Relaxed structures: Pm-3m CsPbCl3(100) on Fm-3m Ar(100)

2 cells of CsPbCl3(100) on 5 of Ar(100), with [01-1] along [01-3]; the film is strained by +2.9% and +2.9% in the plane and −0.9% along its normal. The learned potential PET-MAD placed the film on the substrate, for up to three pairs of terminations. DFT then relaxed up to 6 Å on each side of the interface, with the rest of the substrate held and the rest of the film rigid, and the same atoms of each slab alone.

The interface (35 Ar, 24 Cl, 8 Cs and 8 Pb atoms), relaxed in r2SCAN+rVV10:
75
Lattice="3.6603 7.3206 0 -7.3206 3.6603 0 0 0 53.76" pbc="T T F"
Ar -3.716 3.652 7.293
Ar -0.056 3.652 7.293
Ar -3.716 7.312 7.293
Ar -0.056 7.312 7.293
Ar 3.604 7.312 7.293
Ar -1.859 1.823 10.033
Ar -5.52 5.484 10.033
Ar -1.859 5.484 10.033
Ar 1.801 5.484 10.033
Ar -1.859 9.144 10.033
Ar 0 0 12.761
Ar -3.66 3.66 12.761
Ar 0 3.66 12.761
Ar -3.66 7.321 12.761
Ar 0 7.321 12.761
Ar -1.83 1.83 15.349
Ar -5.49 5.49 15.349
Ar -1.83 5.49 15.349
Ar 1.83 5.49 15.349
Ar -1.83 9.151 15.349
Ar 0 0 17.938
Ar -3.66 3.66 17.938
Ar 0 3.66 17.938
Ar -3.66 7.321 17.938
Ar 0 7.321 17.938
Ar -5.414 5.499 20.639
Ar -1.74 5.46 20.715
Ar 1.914 5.512 20.682
Ar -1.692 9.131 20.681
Ar -1.721 1.881 20.904
Ar -7.044 3.612 23.34
Ar -3.58 7.24 23.316
Ar 0.131 7.231 23.454
Ar -3.438 3.509 24.034
Ar 0.226 3.659 24.143
Pb -0.761 0.816 26.922
Pb -2.571 6.255 26.874
Cl -3.399 8.859 26.921
Cl -5.17 5.344 27.227
Cl 0.321 7.177 27.277
Cl -1.555 3.366 27.583
Cl -0.459 0.354 29.506
Cs -4.462 2.504 29.501
Cs 1.327 4.434 29.503
Cl -2.509 6.462 29.506
Pb -0.629 0.709 32.34
Cl -1.544 3.454 32.34
Cl -5.205 5.285 32.34
Pb -2.459 6.2 32.34
Cl 0.286 7.115 32.34
Cl -3.375 8.945 32.34
Cl -0.629 0.709 35.128
Cs -4.29 2.539 35.128
Cs 1.201 4.369 35.128
Cl -2.459 6.2 35.128
Pb -0.629 0.709 37.917
Cl -1.544 3.454 37.917
Cl -5.205 5.285 37.917
Pb -2.459 6.2 37.917
Cl 0.286 7.115 37.917
Cl -3.375 8.945 37.917
Cl -0.629 0.709 40.705
Cs -4.29 2.539 40.705
Cs 1.201 4.369 40.705
Cl -2.459 6.2 40.705
Cl -1.555 3.447 43.523
Cl -5.212 5.277 43.524
Cl 0.279 7.107 43.524
Cl -3.385 8.938 43.523
Pb -0.644 0.707 43.633
Pb -2.474 6.197 43.633
Cs -4.29 2.538 45.79
Cs 1.2 4.368 45.79
Cl -0.662 0.693 46.373
Cl -2.492 6.184 46.373

The strained slab of Pm-3m CsPbCl3(100) alone (24 Cl, 8 Cs and 8 Pb atoms), relaxed in r2SCAN+rVV10:
40
Lattice="3.6603 7.3206 0 -7.3206 3.6603 0 0 0 33.6" pbc="T T F"
Pb -0.746 0.752 7.037
Pb -2.576 6.242 7.048
Cl -1.548 3.337 7.43
Cl -5.143 5.344 7.438
Cl 0.351 7.179 7.389
Cl -3.379 8.827 7.402
Cl -0.493 0.582 9.667
Cs -4.322 2.549 9.676
Cs 1.174 4.414 9.673
Cl -2.275 6.106 9.677
Pb -0.614 0.707 12.529
Cl -1.529 3.453 12.529
Cl -5.189 5.283 12.529
Pb -2.444 6.198 12.529
Cl 0.301 7.113 12.529
Cl -3.359 8.943 12.529
Cl -0.614 0.707 15.318
Cs -4.274 2.537 15.318
Cs 1.216 4.368 15.318
Cl -2.444 6.198 15.318
Pb -0.614 0.707 18.106
Cl -1.529 3.453 18.106
Cl -5.189 5.283 18.106
Pb -2.444 6.198 18.106
Cl 0.301 7.113 18.106
Cl -3.359 8.943 18.106
Cl -0.614 0.707 20.895
Cs -4.274 2.537 20.895
Cs 1.216 4.368 20.895
Cl -2.444 6.198 20.895
Cl -1.54 3.445 23.712
Cl -5.196 5.276 23.714
Cl 0.294 7.106 23.714
Cl -3.37 8.936 23.712
Pb -0.629 0.705 23.823
Pb -2.459 6.196 23.823
Cs -4.275 2.536 25.979
Cs 1.216 4.366 25.979
Cl -0.647 0.691 26.563
Cl -2.477 6.182 26.563

The interface (35 Ar, 24 Cl, 8 Cs and 8 Pb atoms), relaxed in r2SCAN+rVV10:
75
Lattice="3.6603 7.3206 0 -7.3206 3.6603 0 0 0 53.76" pbc="T T F"
Ar -3.716 3.652 7.375
Ar -0.056 3.652 7.375
Ar -3.716 7.312 7.375
Ar -0.056 7.312 7.375
Ar 3.604 7.312 7.375
Ar -1.859 1.823 10.114
Ar -5.52 5.484 10.114
Ar -1.859 5.484 10.114
Ar 1.801 5.484 10.114
Ar -1.859 9.144 10.114
Ar 0 0 12.842
Ar -3.66 3.66 12.842
Ar 0 3.66 12.842
Ar -3.66 7.321 12.842
Ar 0 7.321 12.842
Ar -1.83 1.83 15.431
Ar -5.49 5.49 15.431
Ar -1.83 5.49 15.431
Ar 1.83 5.49 15.431
Ar -1.83 9.151 15.431
Ar 0 0 18.019
Ar -3.66 3.66 18.019
Ar 0 3.66 18.019
Ar -3.66 7.321 18.019
Ar 0 7.321 18.019
Ar -1.767 1.877 20.729
Ar -1.829 5.51 20.74
Ar 1.877 5.491 20.71
Ar -1.8 9.215 20.729
Ar -5.471 5.507 20.851
Ar 0.107 7.382 23.268
Ar -3.569 7.431 23.49
Ar -3.629 3.7 23.617
Ar 0.03 3.744 23.559
Ar 0.038 0.099 23.893
Cl -4.96 5.74 26.874
Cl -0.575 7.197 26.889
Cs -1.938 4.003 27.499
Cs -3.574 8.94 27.501
Cl -0.923 0.981 29.353
Pb -5.492 5.564 29.58
Pb -0.023 7.385 29.585
Cl -4.585 2.815 29.707
Cl 0.904 4.645 29.709
Cl -2.753 6.47 30.012
Cs -1.844 3.734 32.46
Cl -5.505 5.564 32.46
Cl -0.014 7.394 32.46
Cs -3.674 9.224 32.46
Cl -0.929 0.988 35.249
Cl -4.59 2.819 35.249
Cl 0.901 4.649 35.249
Pb -5.505 5.564 35.249
Cl -2.759 6.479 35.249
Pb -0.014 7.394 35.249
Cs -1.844 3.734 38.037
Cl -5.505 5.564 38.037
Cl -0.014 7.394 38.037
Cs -3.674 9.224 38.037
Cl -0.929 0.988 40.825
Cl -4.59 2.819 40.825
Cl 0.901 4.649 40.825
Pb -5.505 5.564 40.825
Cl -2.759 6.479 40.825
Pb -0.014 7.394 40.825
Cs -1.885 3.741 43.696
Cl -5.366 5.497 43.686
Cl 0.124 7.327 43.686
Cs -3.715 9.232 43.696
Cl -0.87 1.047 45.949
Cl -4.612 2.722 45.948
Cl 0.878 4.552 45.948
Cl -2.7 6.538 45.949
Pb -5.625 5.608 46.315
Pb -0.134 7.438 46.315

The strained slab of Pm-3m CsPbCl3(100) alone (24 Cl, 8 Cs and 8 Pb atoms), relaxed in r2SCAN+rVV10:
40
Lattice="3.6603 7.3206 0 -7.3206 3.6603 0 0 0 33.6" pbc="T T F"
Cl -5.337 5.023 7.089
Cl -0.178 7.914 7.089
Cs -2.112 3.629 7.693
Cs -3.388 9.304 7.696
Cl 0.906 4.639 9.543
Pb -5.496 5.548 9.785
Pb -0.01 7.394 9.786
Cl -0.918 0.974 9.897
Cl -2.748 6.46 9.886
Cl -4.584 2.813 10.192
Cs -1.847 3.749 12.676
Cl -5.507 5.579 12.676
Cl -0.016 7.409 12.676
Cs -3.677 9.239 12.676
Cl -0.931 1.003 15.465
Cl -4.592 2.834 15.465
Cl 0.899 4.664 15.465
Pb -5.507 5.579 15.465
Cl -2.762 6.494 15.465
Pb -0.016 7.409 15.465
Cs -1.847 3.749 18.253
Cl -5.507 5.579 18.253
Cl -0.016 7.409 18.253
Cs -3.677 9.239 18.253
Cl -0.931 1.003 21.042
Cl -4.592 2.834 21.042
Cl 0.899 4.664 21.042
Pb -5.507 5.579 21.042
Cl -2.762 6.494 21.042
Pb -0.016 7.409 21.042
Cs -1.887 3.756 23.912
Cl -5.369 5.512 23.902
Cl 0.122 7.342 23.902
Cs -3.717 9.247 23.912
Cl -0.872 1.062 26.166
Cl -4.615 2.737 26.164
Cl 0.876 4.567 26.164
Cl -2.702 6.553 26.166
Pb -5.627 5.623 26.532
Pb -0.136 7.453 26.532
